Relaxed point defects in PaIr3B2 (P6/mmm)

Each is one defect in a periodic cell, named by the atoms that it adds and removes. Nearby atoms may have rearranged, and its site needn't be the most stable one. Unless it was free, the lattice is the bulk crystal's, which may come from another functional.

One interstitial H atom (B4HIr6Pa2, net moment 1.3 μB), relaxed in r2SCAN with the lattice free:
13
Lattice="2.7397 4.7116 0.0151 -2.71 4.6945 0.0003 0.0177 0.0105 6.4549" pbc="T T T"
B 0.14 3.191 0.092
Pa 2.7 4.679 0.118
B 0.012 6.264 0.076
Ir 1.376 7.044 1.579
Ir 1.36 2.335 1.735
Ir 0.001 4.689 1.721
Pa 2.703 4.68 3.216
B -0.072 3.083 3.287
B 0.235 6.382 3.288
Ir 0.178 4.774 4.848
Ir -1.192 7.141 4.842
H -1.582 5.337 4.858
Ir -1.202 2.429 5.037
